Relaxed point defects in Sc2NiSi3 (Fmmm)

Each is one defect in a periodic cell, named by the atoms that it adds and removes. Nearby atoms may have rearranged, and its site needn't be the most stable one. Unless it was free, the lattice is the bulk crystal's, which may come from another functional.

One Sc vacancy (Ni10Sc19Si30), relaxed in r2SCAN:
59
Lattice="-7.4964 3.8649 6.7192 -3.7482 -7.7299 -6.7192 7.4964 -23.1897 -13.4384" pbc="T T T"
Ni 0.048 -27.063 -15.728
Si -0.076 -25.216 -14.584
Si 3.752 -25.053 -14.588
Sc -1.838 -23.178 -13.44
Sc 1.831 -23.197 -13.44
Sc 5.71 -23.203 -13.44
Si -3.708 -25.062 -12.289
Si 3.761 -21.339 -12.293
Si -0.006 -21.199 -12.288
Ni -3.758 -23.193 -11.188
Si 0.007 -23.207 -11.159
Ni -0.003 -19.329 -11.196
Si 3.724 -19.328 -11.174
Sc -1.873 -21.28 -10.068
Sc 1.879 -21.274 -10.106
Sc -1.889 -17.397 -10.082
Sc 1.867 -17.373 -10.112
Sc 5.605 -17.39 -10.071
Ni -3.732 -19.33 -8.976
Si 0.03 -19.33 -9.019
Si -3.773 -15.463 -8.986
Ni -0.01 -15.463 -8.972
Si 3.755 -15.477 -9.001
Si -3.735 -17.474 -7.867
Si 0.04 -17.332 -7.871
Si -0.001 -13.599 -7.874
Si -3.745 -13.453 -7.867
Si 3.742 -13.469 -7.872
Sc -5.591 -15.461 -6.72
Sc -1.91 -15.476 -6.72
Sc -1.83 -11.618 -6.72
Sc 1.839 -11.593 -6.72
Si -7.511 -13.595 -5.571
Si -0.001 -13.599 -5.567
Si -3.745 -13.453 -5.573
Si -3.701 -9.733 -5.571
Si -0.069 -9.586 -5.575
Ni -3.766 -11.597 -4.46
Si -7.544 -11.593 -4.428
Si 0.012 -11.593 -4.434
Si -3.718 -7.735 -4.422
Ni 0.048 -7.738 -4.431
Sc -5.621 -9.686 -3.373
Sc -5.638 -5.802 -3.358
Sc -1.869 -9.679 -3.335
Sc -1.881 -5.778 -3.329
Si -7.484 -7.729 -2.287
Si -3.796 -3.863 -2.293
Ni -0.018 -3.867 -2.262
Ni -3.751 -7.735 -2.245
Si -3.763 -5.865 -1.151
Si 0.047 -2.003 -1.15
Si -7.566 -5.721 -1.147
Sc -5.63 -3.867 -0.001
Sc -1.918 -3.858 -0.001
Si -7.572 -2.027 1.143
Si -3.744 -1.863 1.148
Ni -3.732 -0.005 2.254
Sc -5.64 -1.931 3.35

One Ni vacancy (Ni9Sc20Si30), relaxed in r2SCAN:
59
Lattice="-7.4964 3.8649 6.7192 -3.7482 -7.7299 -6.7192 7.4964 -23.1897 -13.4384" pbc="T T T"
Sc 1.874 -25.122 -16.785
Ni 0.019 -27.052 -15.678
Si -0.009 -25.181 -14.586
Si 3.757 -25.063 -14.586
Sc 1.828 -23.167 -13.451
Sc -1.827 -23.172 -13.439
Sc 5.676 -23.195 -13.406
Si -3.748 -25.084 -12.255
Si 3.745 -21.321 -12.284
Si -0.003 -21.175 -12.339
Ni -3.74 -23.192 -11.181
Si 0.019 -23.177 -11.153
Ni 0 -19.325 -11.184
Si 3.738 -19.317 -11.135
Sc -1.87 -21.269 -10.083
Sc 1.864 -21.246 -10.09
Sc -1.864 -17.403 -10.09
Sc 1.87 -17.381 -10.083
Ni -3.767 -19.327 -8.958
Si 0 -19.325 -9.008
Si -3.758 -15.461 -9.013
Ni 0.011 -15.462 -8.97
Si 3.748 -15.416 -8.991
Si -3.718 -17.46 -7.867
Si 0.002 -17.323 -7.856
Si -0.024 -13.596 -7.868
Si -3.724 -13.459 -7.868
Sc -5.567 -15.461 -6.699
Sc -1.913 -15.474 -6.704
Sc -1.835 -11.58 -6.704
Sc 1.819 -11.593 -6.699
Si -7.493 -13.609 -5.619
Si 0 -13.603 -5.566
Si -3.748 -13.452 -5.566
Si 0.003 -9.598 -5.564
Si -3.748 -9.701 -5.536
Ni -3.756 -11.592 -4.461
Ni -0.001 -7.731 -4.468
Si -7.516 -11.608 -4.434
Si 0.01 -11.603 -4.416
Si -3.748 -7.73 -4.268
Sc -5.636 -9.693 -3.364
Sc -1.86 -9.69 -3.359
Sc -5.636 -5.77 -3.359
Sc -1.861 -5.767 -3.364
Si -7.486 -7.729 -2.294
Si -3.748 -3.909 -2.272
Ni -0.011 -3.863 -2.251
Si -3.747 -9.433 -1.242
Si -3.749 -6.027 -1.242
Si -7.526 -5.73 -1.147
Si -0.002 -2.001 -1.136
Sc -9.424 -3.86 0.033
Sc -5.576 -3.887 -0.013
Sc -1.921 -3.883 -0.001
Si -7.495 -1.998 1.154
Si -3.75 -1.867 1.154
Ni -3.748 0.001 2.251
Sc -5.622 -1.932 3.359

One Si vacancy (Ni10Sc20Si29), relaxed in r2SCAN:
59
Lattice="-7.4964 3.8649 6.7192 -3.7482 -7.7299 -6.7192 7.4964 -23.1897 -13.4384" pbc="T T T"
Sc 1.874 -25.122 -16.789
Ni 0.017 -27.059 -15.675
Si -0.012 -25.184 -14.586
Si 3.759 -25.061 -14.586
Sc -1.838 -23.162 -13.441
Sc 1.829 -23.168 -13.444
Sc 5.687 -23.196 -13.405
Si 3.737 -21.324 -12.287
Si -0.003 -21.175 -12.341
Si -3.752 -25.096 -12.211
Ni -3.738 -23.156 -11.189
Ni 0 -19.325 -11.174
Si 0.005 -23.174 -11.148
Si 3.748 -19.331 -11.132
Sc -1.871 -21.263 -10.089
Sc 1.861 -21.259 -10.1
Sc -1.862 -17.391 -10.1
Sc 1.87 -17.387 -10.089
Ni -3.766 -19.321 -8.955
Si 0 -19.325 -8.992
Si -3.76 -15.463 -9.025
Ni 0.019 -15.456 -8.968
Si 3.743 -15.422 -8.992
Si -3.719 -17.454 -7.869
Si -0.022 -13.586 -7.875
Si -3.727 -13.468 -7.875
Si 0.006 -17.31 -7.83
Sc -5.572 -15.469 -6.686
Sc -1.898 -15.469 -6.709
Sc -1.851 -11.586 -6.709
Sc 1.823 -11.586 -6.686
Si -7.494 -13.61 -5.622
Si -0.004 -13.576 -5.574
Si -3.745 -13.479 -5.574
Si 0.01 -9.595 -5.567
Si -3.745 -9.689 -5.492
Ni -3.759 -11.628 -4.47
Ni -0.115 -7.726 -4.476
Si -7.503 -11.61 -4.429
Si -0.001 -11.588 -4.413
Ni -3.749 -7.73 -4.444
Sc -5.597 -9.694 -3.376
Sc -1.901 -9.688 -3.368
Sc -5.596 -5.772 -3.368
Sc -1.9 -5.766 -3.376
Si -7.486 -7.727 -2.306
Si -3.744 -3.903 -2.273
Ni -0.019 -3.869 -2.249
Si -3.747 -9.417 -1.258
Si -3.751 -6.043 -1.258
Si -7.526 -5.736 -1.15
Si -0.007 -2.015 -1.111
Sc -9.436 -3.859 0.034
Sc -5.578 -3.887 -0.006
Sc -1.911 -3.893 -0.003
Si -7.485 -1.989 1.152
Si -3.761 -1.876 1.152
Ni -3.634 -0.004 2.244
Sc -5.623 -1.933 3.342
